Relaxed structures: PtSTe on BiBrTe

In the stack, the two sheets are strained by up to about 3% to share a cell.

The stack (Bi3Br3Pt4S4Te7), relaxed in r2SCAN+rVV10:
21
Lattice="7.4628 0 0 3.7314 6.463 0 0 0 24.0467" pbc="T T F"
Br 2.486 0.003 7.012
Br 6.217 2.151 7.012
Br 2.492 4.309 7.012
Bi 0 0.001 8.823
Bi 3.732 2.154 8.824
Bi 7.462 4.308 8.824
Te 8.702 2.16 10.574
Te 4.984 4.307 10.568
Te 8.703 6.459 10.576
Te 2.183 1.242 14.38
Te 5.91 1.252 14.377
Te 4.034 4.479 14.386
Te 7.772 4.479 14.372
Pt 0.31 0.172 15.84
Pt 4.044 0.169 15.838
Pt 2.174 3.401 15.84
Pt 5.907 3.403 15.839
S 4.04 2.324 17.06
S 7.769 2.324 17.061
S 5.907 5.557 17.06
S 9.64 5.553 17.06
